Relaxed crystal structures

Tl2RhF6 (I4/mmm), relaxed in r2SCAN:
{"group": "I4/mmm", "cell": {"a": 5.903, "c": 8.904}, "sites": [["Tl", "4d", 0, 0.5, 0.25], ["Rh", "2a", 0, 0, 0], ["F", "4e", 0, 0, 0.2198], ["F", "8h", 0.2278, 0.2278, 0]]}

TlRuF6 (R-3), relaxed in r2SCAN:
{"group": "R-3", "cell": {"a": 7.542, "c": 7.573}, "sites": [["Tl", "3b", 0, 0, 0.5], ["Ru", "3a", 0, 0, 0], ["F", "18f", 0.1659, 0.2226, 0.1456]]}

Cs2TlCuF6 (Fm-3m), relaxed in HSE06:
{"group": "Fm-3m", "cell": {"a": 9.165}, "sites": [["Cs", "8c", 0.25, 0.25, 0.25], ["Tl", "4b", 0.5, 0.5, 0.5], ["Cu", "4a", 0, 0, 0], ["F", "24e", 0.208, 0, 0]]}

Cs2TlCrF6 (Fm-3m), relaxed in r2SCAN:
{"group": "Fm-3m", "cell": {"a": 9.167}, "sites": [["Cs", "8c", 0.25, 0.25, 0.25], ["Tl", "4b", 0.5, 0.5, 0.5], ["Cr", "4a", 0, 0, 0], ["F", "24e", 0.2094, 0, 0]]}

Rb2TlGaF6 (P21/c), no spin, relaxed in r2SCAN:
{"group": "P2_1/n", "cell": {"a": 6.318, "b": 6.388, "c": 8.977, "beta": 89.5}, "sites": [["Ga", "2a", 0, 0, 0], ["Tl", "2d", 0, 0, 0.5], ["Rb", "4e", 0.5066, 0.9681, 0.2506], ["F", "4e", 0.064, 0.0232, 0.206], ["F", "4e", 0.7577, 0.1722, 0.0296], ["F", "4e", 0.1675, 0.2419, 0.9601]]}

Cs2TlCuF6 (Cmmm), relaxed in r2SCAN:
{"group": "Cmmm", "cell": {"a": 8.792, "b": 9.09, "c": 9.192}, "sites": [["Cs", "8m", 0.25, 0.25, 0.2438], ["Tl", "2a", 0, 0, 0], ["Tl", "2c", 0.5, 0, 0.5], ["Cu", "2b", 0.5, 0, 0], ["Cu", "2d", 0, 0, 0.5], ["F", "4g", 0.2872, 0, 0], ["F", "4h", 0.2353, 0, 0.5], ["F", "4i", 0, 0.2905, 0], ["F", "4j", 0, 0.2608, 0.5], ["F", "4k", 0, 0, 0.299], ["F", "4l", 0, 0.5, 0.2685]]}

Cs2TlCuF6 (C2/m), relaxed in r2SCAN:
{"group": "C2/m", "cell": {"a": 11.663, "b": 6.11, "c": 11.511, "beta": 114.95}, "sites": [["Tl", "2a", 0, 0, 0], ["Tl", "2d", 0, 0.5, 0.5], ["Cu", "4i", 0.7286, 0, 0.2419], ["Cs", "4i", 0.1281, 0, 0.3876], ["Cs", "4i", 0.372, 0, 0.1335], ["F", "4i", 0.8932, 0, 0.1075], ["F", "8j", 0.1233, 0.2711, 0.1216], ["F", "4i", 0.6237, 0, 0.3541], ["F", "8j", 0.3423, 0.2817, 0.3378]]}
